Relaxed structures: I-4 Zr3Te(110) on F-43m BeS(110)

3 cells of Zr3Te(110) on 8 of BeS(110), with [1-1-1] along [1-1-1]; the film is strained by −0.6% and −1.1% in the plane and +0.9% along its normal. The learned potential PET-MAD placed the film on the substrate, for up to three pairs of terminations. DFT then relaxed up to 6 Å on each side of the interface, with the rest of the substrate held and the rest of the film rigid, and the same atoms of each slab alone.

The interface (88 Be, 88 S, 24 Te and 72 Zr atoms), relaxed in r2SCAN+rVV10:
272
Lattice="6.8798 4.8647 0 -6.8798 14.5942 0 0 0 48" pbc="T T F"
S 1.717 3.59 7.145
S -1.723 8.455 7.145
S 1.717 8.455 7.145
S 5.157 8.455 7.145
S -5.162 13.319 7.145
S -1.723 13.319 7.145
S 1.717 13.319 7.145
S -1.723 18.184 7.145
Be -0.002 4.526 7.637
Be 3.438 4.526 7.637
Be -3.442 9.39 7.637
Be -0.002 9.39 7.637
Be 3.438 9.39 7.637
Be -3.442 14.255 7.637
Be -0.002 14.255 7.637
Be -0.002 19.12 7.637
Be 1.722 2.434 8.896
Be -1.718 7.299 8.896
Be 1.722 7.299 8.896
Be 5.162 7.299 8.896
Be -5.158 12.164 8.896
Be -1.718 12.164 8.896
Be 1.722 12.164 8.896
Be -1.718 17.029 8.896
S 0.002 1.22 8.953
S 0.002 6.085 8.953
S 3.441 6.085 8.953
S -3.438 10.949 8.953
S 0.002 10.949 8.953
S 3.441 10.949 8.953
S -3.438 15.814 8.953
S 0.002 15.814 8.953
S 1.72 3.641 10.651
Be 0.001 4.861 10.682
Be 3.441 4.861 10.682
S -1.72 8.506 10.651
S 1.72 8.506 10.651
S 5.16 8.506 10.651
Be -3.439 9.726 10.682
Be 0.001 9.726 10.682
Be 3.441 9.726 10.682
S -5.159 13.371 10.651
S -1.719 13.371 10.651
S 1.72 13.371 10.651
Be -6.879 14.591 10.682
Be -3.439 14.591 10.682
Be 0.001 14.591 10.682
S -1.719 18.235 10.651
S 0 1.216 12.375
Be 1.72 2.432 12.375
S 0 6.081 12.375
S 3.44 6.081 12.375
Be -1.72 7.297 12.375
Be 1.72 7.297 12.375
Be 5.16 7.297 12.375
S -3.44 10.946 12.375
S 0 10.946 12.375
S 3.44 10.946 12.375
Be -5.16 12.162 12.375
Be -1.72 12.162 12.375
Be 1.72 12.162 12.375
S -3.44 15.81 12.375
S 0 15.81 12.375
Be -1.72 17.026 12.375
Be 0 0 14.095
S -1.72 3.649 14.095
S 1.72 3.648 14.095
S 5.16 3.648 14.095
Be 0 4.865 14.095
Be 3.44 4.865 14.095
S -1.72 8.513 14.095
S 1.72 8.513 14.095
Be -3.44 9.729 14.095
Be 0 9.729 14.095
Be 3.44 9.729 14.095
S -5.16 13.378 14.095
S -1.72 13.378 14.095
S 1.72 13.378 14.095
Be -3.44 14.594 14.095
Be 0 14.594 14.095
S 0 1.216 15.815
Be 1.72 2.432 15.815
S 0 6.081 15.815
S 3.44 6.081 15.815
Be -1.72 7.297 15.815
Be 1.72 7.297 15.815
Be 5.16 7.297 15.815
S -3.44 10.946 15.815
S 0 10.946 15.815
S 3.44 10.946 15.815
Be -5.16 12.162 15.815
Be -1.72 12.162 15.815
Be 1.72 12.162 15.815
S -3.44 15.81 15.815
S 0 15.81 15.815
Be -1.72 17.026 15.815
Be 0 0 17.535
S -1.72 3.648 17.535
S 1.72 3.648 17.535
S 5.16 3.649 17.535
Be 0 4.865 17.535
Be 3.44 4.865 17.535
S -1.72 8.513 17.535
S 1.72 8.513 17.535
Be -3.44 9.729 17.535
Be 0 9.729 17.535
Be 3.44 9.729 17.535
S -5.16 13.378 17.535
S -1.72 13.378 17.535
S 1.72 13.378 17.535
Be -3.44 14.594 17.535
Be 0 14.594 17.535
S 0 1.216 19.255
Be 1.72 2.432 19.255
S 0 6.081 19.255
S 3.44 6.081 19.255
Be -1.72 7.297 19.255
Be 1.72 7.297 19.255
Be 5.16 7.297 19.255
S -3.44 10.946 19.255
S 0 10.946 19.255
S 3.44 10.946 19.255
Be -5.16 12.162 19.255
Be -1.72 12.162 19.255
Be 1.72 12.162 19.255
S -3.44 15.81 19.255
S 0 15.81 19.255
Be -1.72 17.026 19.255
S 1.728 3.68 20.914
Be 3.47 4.841 20.908
Be -0.023 4.86 20.942
Be 3.474 9.656 20.943
Be 0.003 0.002 20.963
S -1.693 3.62 20.959
S -1.721 8.55 20.954
S 1.708 8.504 21.006
Be -3.437 9.753 20.959
Be 0.02 9.759 21.033
S -5.186 13.364 21
S -1.745 13.414 20.981
S 1.745 13.404 20.987
Be -3.469 14.596 20.978
Be -0.02 14.593 21.005
S -1.705 18.225 20.951
S 3.494 6.082 22.538
S 0.033 1.258 22.643
Be 1.706 2.459 22.577
Be -1.751 7.338 22.622
S -3.461 11.027 22.64
Be 1.873 12.064 22.59
S -0.063 6.081 22.655
Be 1.751 7.206 22.678
Be 5.178 7.298 22.701
S 3.493 10.753 22.675
S 0.014 11.095 22.711
Be -5.261 12.141 22.734
Be -1.732 12.24 22.706
Be -1.726 17.062 22.68
S -0.068 15.699 22.826
S -3.486 15.815 22.754
S 1.704 3.837 24.219
S 5.225 3.824 24.329
Be -0.018 4.752 24.259
Be 3.47 5.023 24.272
S -1.551 8.626 24.328
Be -3.179 10.08 24.407
Be 0.207 0.395 24.522
S 2.341 12.686 24.539
S -5.42 13.239 24.53
S -1.597 3.416 24.605
S 1.899 7.825 24.647
Be -1.464 15.379 24.566
Be 2.413 9.826 24.693
Be 0.628 11.228 24.744
S -1.834 13.179 24.703
Be -3.735 14.478 24.756
Zr -1.9 6.092 25.122
Zr 3.332 2.402 25.403
Zr 0.676 14.214 25.4
Zr 1.868 5.677 26.341
Zr 0.235 8.859 26.296
Zr 4.997 5.53 26.378
Zr -4.109 11.977 26.4
Zr 0.198 3.156 26.543
Zr -0.416 17.109 26.461
Zr -2.914 8.845 26.582
Zr 3.557 8.478 26.658
Zr 2.166 11.317 26.807
Zr -1.046 11.761 26.9
Zr -2.222 14.697 26.914
Zr -5.463 14.959 26.868
Zr -1.587 6.468 28.079
Zr 3.064 3.232 28.175
Zr 0.768 14.593 28.219
Te 1.287 7.399 28.601
Te 5.915 4.189 28.721
Te -3.278 10.631 28.762
Te -1.571 3.76 29.092
Zr 3.804 6.14 29.345
Te 0.69 11.89 29.269
Te -3.866 15.166 29.292
Zr -0.748 9.336 29.365
Zr -5.323 12.627 29.376
Zr 0.375 1.683 29.697
Zr 2.674 9.7 29.684
Zr -1.946 12.992 29.714
Zr 1.009 4.774 29.868
Zr -3.577 7.963 29.936
Zr -1.255 16.139 29.938
Zr 3.037 2.723 31.438
Zr -1.549 5.966 31.438
Zr 0.744 14.074 31.438
Zr 5.717 4.423 31.639
Zr 1.13 7.666 31.639
Zr -3.456 10.909 31.639
Zr 4.973 7.736 31.952
Zr 0.387 10.979 31.952
Zr -4.2 14.223 31.952
Te 3.048 5.516 32.112
Te -1.538 8.759 32.112
Te 0.755 16.867 32.112
Te 0.629 1.6 32.644
Te 2.922 9.708 32.644
Te -1.664 12.951 32.644
Zr 0.56 4.57 33.22
Zr 2.853 12.678 33.22
Zr -1.733 15.921 33.22
Zr 4.181 4.047 34.534
Zr 2.667 7.221 34.468
Zr -0.405 7.29 34.534
Zr -1.919 10.464 34.468
Zr 1.888 15.398 34.534
Zr 0.374 18.572 34.468
Zr -2.117 4.867 34.885
Zr 0.176 12.975 34.885
Zr -4.411 16.218 34.885
Zr 5.844 6.865 34.971
Zr 1.258 10.108 34.971
Zr -3.329 13.351 34.971
Zr 0.798 4.851 36.204
Zr -3.789 8.094 36.204
Zr -1.495 16.202 36.204
Te 3.618 5.785 36.754
Te -0.968 9.028 36.754
Te -5.554 12.271 36.754
Te 0.738 2.183 37.306
Te 3.031 10.29 37.306
Te -1.555 13.534 37.306
Zr 6.148 4.506 37.533
Zr 1.562 7.749 37.533
Zr -3.025 10.992 37.533
Zr 4.961 8.112 37.858
Zr 0.374 11.356 37.858
Zr -4.212 14.599 37.858
Zr 3.336 3.159 37.991
Zr -1.251 6.402 37.991
Zr 1.042 14.51 37.991
Zr 0.562 4.38 39.317
Zr 2.855 12.487 39.317
Zr -1.732 15.731 39.317
Zr 3.467 6.015 39.606
Zr -1.12 9.258 39.606
Zr -5.706 12.501 39.606
Zr 0.526 1.109 39.951
Zr 2.819 9.217 39.951
Zr -1.768 12.46 39.951
Te 5.332 3.827 40.372
Te 0.745 7.071 40.372
Te -3.841 10.314 40.372
Te 5.331 7.912 40.915
Te 0.744 11.155 40.915
Te -3.842 14.398 40.915

The strained slab of I-4 Zr3Te(110) alone (24 Te and 72 Zr atoms), relaxed in r2SCAN+rVV10:
96
Lattice="6.8798 4.8647 0 -6.8798 14.5942 0 0 0 28.8" pbc="T T F"
Zr 3.063 2.753 6.63
Zr -1.523 5.996 6.63
Zr 0.774 14.104 6.632
Zr 4.795 5.438 7.561
Zr 0.209 8.682 7.561
Zr -4.378 11.923 7.56
Zr 1.764 5.522 7.798
Zr -2.82 8.763 7.803
Zr -0.529 16.876 7.799
Zr 0.082 3.216 8.08
Zr 3.567 8.482 8.136
Zr 2.373 11.322 8.079
Zr -1.017 11.729 8.136
Zr -2.212 14.568 8.079
Zr -5.605 14.968 8.136
Zr 3.037 3.185 9.397
Zr -1.549 6.426 9.397
Zr 0.744 14.536 9.397
Te 1.272 7.373 9.925
Te -3.314 10.618 9.925
Te -1.02 18.725 9.926
Te -1.588 3.764 10.497
Te 0.706 11.872 10.497
Te -3.881 15.115 10.497
Zr 3.812 6.109 10.581
Zr -0.775 9.353 10.58
Zr -5.361 12.596 10.581
Zr 0.337 1.595 10.915
Zr 2.63 9.702 10.915
Zr -1.956 12.947 10.915
Zr 1.017 4.729 11.187
Zr -3.568 7.973 11.184
Zr -1.276 16.08 11.187
Zr 3.035 2.688 12.681
Zr -1.552 5.932 12.681
Zr 0.741 14.04 12.681
Zr 5.714 4.389 12.883
Zr 1.128 7.632 12.883
Zr -3.459 10.875 12.883
Zr 4.97 7.702 13.196
Zr 0.384 10.945 13.196
Zr -4.203 14.188 13.196
Te 3.045 5.482 13.356
Te -1.541 8.725 13.356
Te 0.752 16.833 13.356
Te 0.626 1.566 13.888
Te 2.919 9.674 13.888
Te -1.667 12.917 13.888
Zr 0.557 4.536 14.463
Zr 2.85 12.644 14.463
Zr -1.736 15.887 14.463
Zr 2.665 7.187 15.712
Zr -1.922 10.43 15.712
Zr 0.371 18.538 15.712
Zr 4.178 4.013 15.778
Zr -0.408 7.256 15.778
Zr 1.885 15.364 15.778
Zr -2.12 4.833 16.129
Zr 0.173 12.941 16.129
Zr -4.413 16.184 16.129
Zr 5.842 6.831 16.215
Zr 1.255 10.074 16.215
Zr -3.331 13.317 16.215
Zr 0.795 4.817 17.448
Zr -3.791 8.06 17.448
Zr -1.498 16.168 17.448
Te 3.616 5.751 17.997
Te -0.971 8.994 17.997
Te -5.557 12.237 17.997
Te 0.735 2.148 18.55
Te 3.029 10.256 18.55
Te -1.558 13.499 18.55
Zr 6.146 4.471 18.777
Zr 1.559 7.715 18.777
Zr -3.027 10.958 18.777
Zr 4.958 8.078 19.102
Zr 0.371 11.321 19.102
Zr -4.215 14.564 19.102
Zr 3.333 3.124 19.234
Zr -1.254 6.368 19.234
Zr 1.04 14.476 19.234
Zr 0.559 4.345 20.561
Zr 2.852 12.453 20.561
Zr -1.734 15.696 20.561
Zr 3.464 5.981 20.85
Zr -1.123 9.224 20.85
Zr -5.709 12.467 20.85
Zr 0.523 1.075 21.195
Zr 2.816 9.183 21.195
Zr -1.77 12.426 21.195
Te 5.329 3.793 21.615
Te 0.743 7.036 21.615
Te -3.844 10.279 21.615
Te 5.328 7.878 22.159
Te 0.741 11.121 22.159
Te -3.845 14.364 22.159

The interface (88 Be, 88 S, 24 Te and 72 Zr atoms), relaxed in r2SCAN+rVV10:
272
Lattice="6.8798 4.8647 0 -6.8798 14.5942 0 0 0 48" pbc="T T F"
S 1.717 3.59 7.194
S -1.723 8.455 7.194
S 1.717 8.455 7.194
S 5.157 8.455 7.194
S -5.162 13.319 7.194
S -1.723 13.319 7.194
S 1.717 13.319 7.194
S -1.723 18.184 7.194
Be -0.002 4.526 7.686
Be 3.438 4.526 7.686
Be -3.442 9.39 7.686
Be -0.002 9.39 7.686
Be 3.438 9.39 7.686
Be -3.442 14.255 7.686
Be -0.002 14.255 7.686
Be -0.002 19.12 7.686
Be 1.722 2.434 8.944
Be -1.718 7.299 8.944
Be 1.722 7.299 8.944
Be 5.162 7.299 8.944
Be -5.158 12.164 8.944
Be -1.718 12.164 8.944
Be 1.722 12.164 8.944
Be -1.718 17.029 8.944
S 0.002 1.22 9.002
S 0.002 6.085 9.002
S 3.441 6.085 9.002
S -3.438 10.949 9.002
S 0.002 10.949 9.002
S 3.441 10.949 9.002
S -3.438 15.814 9.002
S 0.002 15.814 9.002
S 1.72 3.641 10.7
Be 0.001 4.861 10.731
Be 3.441 4.861 10.731
S -1.72 8.506 10.7
S 1.72 8.506 10.7
S 5.16 8.506 10.7
Be -3.439 9.726 10.731
Be 0.001 9.726 10.731
Be 3.441 9.726 10.731
S -5.159 13.371 10.7
S -1.719 13.371 10.7
S 1.72 13.371 10.7
Be -6.879 14.591 10.731
Be -3.439 14.591 10.731
Be 0.001 14.591 10.731
S -1.719 18.235 10.7
S 0 1.216 12.424
Be 1.72 2.432 12.424
S 0 6.081 12.424
S 3.44 6.081 12.424
Be -1.72 7.297 12.424
Be 1.72 7.297 12.424
Be 5.16 7.297 12.424
S -3.44 10.946 12.424
S 0 10.946 12.424
S 3.44 10.946 12.424
Be -5.16 12.162 12.424
Be -1.72 12.162 12.424
Be 1.72 12.162 12.424
S -3.44 15.81 12.424
S 0 15.81 12.424
Be -1.72 17.026 12.424
Be 0 0 14.144
S -1.72 3.649 14.144
S 1.72 3.648 14.144
S 5.16 3.648 14.144
Be 0 4.865 14.144
Be 3.44 4.865 14.144
S -1.72 8.513 14.144
S 1.72 8.513 14.144
Be -3.44 9.729 14.144
Be 0 9.729 14.144
Be 3.44 9.729 14.144
S -5.16 13.378 14.144
S -1.72 13.378 14.144
S 1.72 13.378 14.144
Be -3.44 14.594 14.144
Be 0 14.594 14.144
S 0 1.216 15.864
Be 1.72 2.432 15.864
S 0 6.081 15.864
S 3.44 6.081 15.864
Be -1.72 7.297 15.864
Be 1.72 7.297 15.864
Be 5.16 7.297 15.864
S -3.44 10.946 15.864
S 0 10.946 15.864
S 3.44 10.946 15.864
Be -5.16 12.162 15.864
Be -1.72 12.162 15.864
Be 1.72 12.162 15.864
S -3.44 15.81 15.864
S 0 15.81 15.864
Be -1.72 17.026 15.864
Be 0 0 17.584
S -1.72 3.648 17.584
S 1.72 3.648 17.584
S 5.16 3.649 17.584
Be 0 4.865 17.584
Be 3.44 4.865 17.584
S -1.72 8.513 17.584
S 1.72 8.513 17.584
Be -3.44 9.729 17.584
Be 0 9.729 17.584
Be 3.44 9.729 17.584
S -5.16 13.378 17.584
S -1.72 13.378 17.584
S 1.72 13.378 17.584
Be -3.44 14.594 17.584
Be 0 14.594 17.584
S 0 1.216 19.303
Be 1.72 2.432 19.303
S 0 6.081 19.303
S 3.44 6.081 19.303
Be -1.72 7.297 19.303
Be 1.72 7.297 19.303
Be 5.16 7.297 19.303
S -3.44 10.946 19.303
S 0 10.946 19.303
S 3.44 10.946 19.303
Be -5.16 12.162 19.303
Be -1.72 12.162 19.303
Be 1.72 12.162 19.303
S -3.44 15.81 19.303
S 0 15.81 19.303
Be -1.72 17.026 19.303
S 1.691 3.623 21.014
S 5.136 3.637 21.004
Be -0.025 4.841 21.047
Be 6.846 4.839 20.987
Be 3.396 4.855 21.028
S -1.703 8.538 21.012
S 5.13 8.478 21.025
Be 0.008 9.749 21.019
Be 3.424 9.688 20.983
Be -3.413 9.776 21.038
S -5.149 13.401 21.014
S -1.698 13.429 21.034
S 1.747 13.433 20.998
Be -3.428 14.607 21.01
Be 0.036 14.648 21.041
S 1.692 8.493 21.06
S 3.456 10.98 22.604
S -0.086 1.165 22.678
Be 1.644 2.319 22.653
Be -1.677 7.242 22.667
Be 5.037 7.198 22.725
S 0.012 11.074 22.684
Be 1.788 12.21 22.681
S -3.42 15.82 22.73
Be -1.697 17.049 22.741
S -0.023 6.008 22.837
S 3.308 6.006 22.788
Be 1.66 7.307 22.849
S -3.38 11.074 22.81
Be -5.15 12.26 22.757
Be -1.646 12.307 22.794
S 0.084 15.861 22.767
Be -3.35 9.577 24.222
Be 3.454 9.906 24.316
S 1.483 3.363 24.436
S 5.074 3.64 24.437
Be 3.213 4.592 24.384
Be 6.717 4.879 24.411
S 4.947 8.399 24.407
S -1.634 8.463 24.355
Be -0.041 9.955 24.359
Be -3.344 14.61 24.391
Be -0.249 4.676 24.491
S 1.659 8.712 24.506
S 1.928 13.244 24.454
Be 0.457 14.718 24.543
S -5.13 13.561 24.554
S -1.513 13.58 24.641
Zr -2.917 7.141 26.379
Zr 4.61 5.428 26.482
Zr -0.097 8.667 26.567
Zr -4.964 11.867 26.602
Zr -5.509 15.506 26.589
Zr 3.703 9.063 26.686
Zr -0.889 15.338 26.705
Zr 1.807 4.085 26.789
Zr -1.056 12.101 26.854
Te -2.906 9.923 27.078
Te 2.084 6.798 27.385
Te 1.535 10.918 27.511
Te -0.397 18.095 27.452
Te -0.711 2.775 27.583
Te -3.237 13.958 27.635
Zr -0.7 5.817 28.11
Zr 1.405 13.854 28.172
Zr -3.073 17.063 28.262
Zr -1.798 8.452 29.494
Zr 1.287 8.509 29.548
Zr -3.401 11.558 29.474
Zr 2.86 5.151 29.639
Zr 5.867 5.279 29.565
Zr 0.436 16.424 29.638
Zr 3.377 10.943 29.803
Zr 1.091 2.826 29.875
Zr 4.433 8.103 29.905
Zr -0.146 11.293 29.933
Zr -1.318 14.09 29.859
Zr -4.786 14.499 29.955
Zr -0.616 6.009 31.176
Zr 1.666 14.079 31.193
Zr -2.903 17.331 31.244
Te 2.183 6.913 31.776
Te -2.404 10.156 31.776
Te -0.111 18.264 31.776
Te -0.693 3.335 32.3
Te 1.601 11.443 32.3
Te -2.986 14.686 32.3
Zr 4.741 5.646 32.471
Zr 0.155 8.889 32.471
Zr -4.432 12.132 32.471
Zr 1.215 1.172 32.775
Zr 3.508 9.28 32.775
Zr -1.078 12.523 32.775
Zr 1.928 4.273 32.98
Zr -2.658 7.516 32.98
Zr -0.365 15.624 32.98
Zr -0.674 5.498 34.529
Zr 1.619 13.605 34.529
Zr -2.967 16.849 34.529
Zr 2.006 7.198 34.73
Zr -2.581 10.441 34.73
Zr -0.288 18.549 34.73
Zr -1.031 2.403 35.043
Zr 1.262 10.511 35.043
Zr -3.325 13.754 35.043
Te 3.924 5.048 35.203
Te -0.663 8.291 35.203
Te -5.25 11.534 35.203
Te 1.504 1.132 35.735
Te 3.797 9.24 35.735
Te -0.789 12.483 35.735
Zr 1.435 4.102 36.31
Zr -3.151 7.345 36.31
Zr -0.858 15.453 36.31
Zr 3.537 6.789 37.501
Zr -1.049 10.032 37.501
Zr -5.636 13.275 37.501
Zr 5.042 3.638 37.628
Zr 0.456 6.881 37.628
Zr -4.131 10.124 37.628
Zr -0.127 1.62 38.065
Zr -1.304 4.504 38.077
Zr 2.167 9.728 38.065
Zr 0.989 12.612 38.077
Zr -2.42 12.971 38.065
Zr -3.597 15.855 38.077
Zr 1.636 4.365 39.257
Zr -2.95 7.609 39.257
Zr -0.657 15.716 39.257
Te 4.376 5.404 39.95
Te -0.21 8.647 39.95
Te -4.797 11.89 39.95
Zr 2.428 7.506 40.179
Zr -2.158 10.749 40.179
Zr 0.135 18.857 40.179
Zr -0.995 2.868 40.662
Zr 1.299 10.976 40.662
Zr -3.288 14.219 40.662
Te 1.655 1.799 40.876
Zr -0.142 5.926 40.884
Te 3.948 9.907 40.876
Te -0.638 13.15 40.876
Zr 2.152 14.034 40.884
Zr -2.435 17.277 40.884

The strained slab of I-4 Zr3Te(110) alone (24 Te and 72 Zr atoms), relaxed in r2SCAN+rVV10:
96
Lattice="6.8798 4.8647 0 -6.8798 14.5942 0 0 0 28" pbc="T T F"
Te 1.588 6.744 6.908
Te -3.003 9.982 6.904
Te -0.707 18.092 6.902
Zr 1.649 3.849 6.971
Zr -2.912 7.08 6.977
Zr -0.632 15.195 6.978
Zr 4.218 5.542 7.12
Zr -0.369 8.786 7.125
Zr -4.953 12.031 7.123
Zr 1.074 0.861 7.528
Zr 3.368 8.97 7.53
Zr -1.224 12.209 7.53
Te -0.935 2.925 7.743
Te 1.36 11.04 7.731
Te -3.227 14.28 7.738
Zr -0.812 5.847 8.498
Zr 1.477 13.958 8.492
Zr -3.112 17.203 8.489
Zr 5.769 5.185 9.686
Zr 2.667 5.302 9.721
Zr 1.184 8.433 9.689
Zr -1.919 8.545 9.722
Zr -3.404 11.673 9.688
Zr 0.374 16.653 9.722
Zr 0.964 2.865 10.087
Zr 3.257 10.974 10.085
Zr -1.329 14.217 10.086
Zr 4.399 8.106 10.238
Zr -0.186 11.349 10.235
Zr -4.774 14.593 10.236
Zr 3.916 2.881 11.473
Zr -0.67 6.124 11.475
Zr 1.623 14.231 11.474
Te 2.151 7.028 12.021
Te -2.436 10.271 12.021
Te -0.142 18.379 12.021
Te -0.724 3.45 12.545
Te 1.569 11.558 12.545
Te -3.018 14.801 12.545
Zr 4.71 5.761 12.716
Zr 0.123 9.004 12.716
Zr -4.463 12.247 12.716
Zr 1.183 1.287 13.02
Zr 3.477 9.395 13.02
Zr -1.11 12.638 13.02
Zr 1.897 4.388 13.225
Zr -2.69 7.631 13.225
Zr -0.397 15.739 13.225
Zr -0.706 5.612 14.774
Zr 1.588 13.72 14.774
Zr -2.999 16.963 14.774
Zr 1.974 7.313 14.975
Zr -2.612 10.556 14.975
Zr -0.319 18.664 14.975
Zr -1.063 2.518 15.288
Zr 1.23 10.626 15.288
Zr -3.356 13.869 15.288
Te 3.892 5.162 15.448
Te -0.695 8.406 15.448
Te -5.281 11.649 15.448
Te 1.472 1.247 15.98
Te 3.766 9.355 15.98
Te -0.821 12.598 15.98
Zr 1.403 4.217 16.555
Zr -3.183 7.46 16.555
Zr -0.89 15.568 16.555
Zr 3.505 6.904 17.746
Zr -1.081 10.147 17.746
Zr -5.668 13.39 17.746
Zr 5.011 3.753 17.873
Zr 0.424 6.996 17.873
Zr -4.162 10.239 17.873
Zr -0.158 1.735 18.31
Zr -1.336 4.619 18.322
Zr 2.135 9.843 18.31
Zr 0.958 12.727 18.322
Zr -2.451 13.086 18.31
Zr -3.629 15.97 18.322
Zr 1.605 4.48 19.502
Zr -2.982 7.723 19.502
Zr -0.689 15.831 19.502
Te 4.345 5.519 20.195
Te -0.242 8.762 20.195
Te -4.828 12.005 20.195
Zr 2.396 7.621 20.424
Zr -2.19 10.864 20.424
Zr 0.103 18.972 20.424
Zr -1.026 2.983 20.907
Zr 1.267 11.091 20.907
Zr -3.32 14.334 20.907
Te 1.623 1.914 21.121
Zr -0.173 6.041 21.129
Te 3.917 10.021 21.121
Te -0.67 13.265 21.121
Zr 2.12 14.149 21.129
Zr -2.467 17.392 21.129
